Relaxed structures: P6/mmm SrAg5(10-10) on P21/c Co2Al9(001)

6 cells of SrAg5(10-10) on 4 of Co2Al9(001), with [0001] along [110]; the film is strained by +2.2% and −4.1% in the plane and +1.9% along its normal. The learned potential PET-MAD placed the film on the substrate, for up to three pairs of terminations. DFT then relaxed up to 6 Å on each side of the interface, with the rest of the substrate held and the rest of the film rigid, and the same atoms of each slab alone.

The strained slab of P6/mmm SrAg5(10-10) alone (90 Ag and 18 Sr atoms), relaxed in r2SCAN+rVV10:
108
Lattice="6.127 6.2156 0 -12.2539 12.4311 0 0 0 26.88" pbc="T T F"
Ag -1.31 1.535 6.804
Ag 1.755 4.642 6.804
Ag -5.398 5.679 6.804
Ag -2.328 8.789 6.804
Ag -9.475 9.826 6.804
Ag -6.419 12.927 6.803
Sr -1.82 5.164 6.908
Sr 1.247 8.267 6.913
Sr -5.905 9.307 6.911
Sr -2.837 12.412 6.91
Sr -9.991 13.451 6.913
Sr -6.924 16.555 6.908
Ag 0.216 3.095 8.489
Ag 3.292 6.19 8.49
Ag -3.863 7.233 8.484
Ag -0.797 10.339 8.493
Ag -7.949 11.379 8.495
Ag -4.881 14.481 8.482
Ag -0.278 0.498 9.291
Ag -2.341 2.573 9.288
Ag 2.776 3.597 9.293
Ag -4.365 4.64 9.29
Ag 0.729 5.689 9.287
Ag -6.421 6.722 9.288
Ag -1.306 7.744 9.291
Ag -8.452 8.78 9.289
Ag -3.36 9.828 9.286
Ag -10.511 10.861 9.286
Ag -5.388 11.89 9.29
Ag -7.44 13.977 9.286
Ag -1.816 5.156 10.163
Ag 1.24 8.272 10.166
Ag -5.906 9.306 10.165
Ag -2.84 12.411 10.164
Ag -9.982 13.441 10.165
Ag -6.932 16.561 10.163
Sr 0.223 3.09 11.822
Ag -3.351 3.607 11.822
Sr 3.287 6.197 11.822
Ag -0.288 6.714 11.822
Sr -3.861 7.233 11.822
Ag -7.436 7.75 11.822
Sr -0.798 10.341 11.822
Ag -4.372 10.858 11.822
Sr -7.946 11.377 11.822
Ag -11.521 11.894 11.822
Sr -4.882 14.485 11.822
Ag -8.457 15.002 11.822
Ag -1.82 5.16 13.497
Ag 1.244 8.268 13.497
Ag -5.904 9.304 13.497
Ag -2.841 12.412 13.497
Ag -9.989 13.448 13.497
Ag -6.926 16.555 13.497
Ag -0.288 0.499 14.334
Ag -2.331 2.572 14.338
Ag 2.775 3.607 14.334
Ag -4.373 4.643 14.334
Ag 0.733 5.68 14.338
Ag -6.415 6.716 14.338
Ag -1.309 7.751 14.334
Ag -8.457 8.787 14.334
Ag -3.352 9.824 14.338
Ag -10.5 10.86 14.338
Ag -5.394 11.895 14.334
Ag -7.436 13.968 14.338
Ag 0.222 3.088 15.173
Ag 3.286 6.196 15.173
Ag -3.862 7.232 15.173
Ag -0.799 10.34 15.173
Ag -7.947 11.376 15.173
Ag -4.883 14.484 15.173
Ag -1.308 1.533 16.817
Ag 1.756 4.641 16.817
Sr -1.816 5.162 16.831
Ag -5.393 5.677 16.817
Sr 1.248 8.27 16.831
Ag -2.329 8.785 16.817
Sr -5.9 9.306 16.831
Ag -9.477 9.821 16.817
Sr -2.837 12.413 16.831
Ag -6.414 12.928 16.817
Sr -9.985 13.449 16.831
Sr -6.921 16.557 16.831
Ag 0.221 3.088 18.585
Ag 3.284 6.196 18.585
Ag -3.864 7.232 18.585
Ag -0.8 10.339 18.585
Ag -7.948 11.375 18.585
Ag -4.885 14.483 18.585
Ag -0.244 0.457 19.191
Ag -2.373 2.613 19.188
Ag 2.819 3.564 19.191
Ag -4.329 4.6 19.191
Ag 0.691 5.721 19.188
Ag -6.457 6.756 19.188
Ag -1.266 7.708 19.191
Ag -8.414 8.744 19.191
Ag -3.394 9.864 19.188
Ag -10.542 10.9 19.188
Ag -5.35 11.852 19.191
Ag -7.479 14.008 19.188
Ag -1.82 5.159 20.042
Ag 1.243 8.267 20.042
Ag -5.905 9.303 20.042
Ag -2.841 12.411 20.042
Ag -9.989 13.447 20.042
Ag -6.926 16.554 20.042
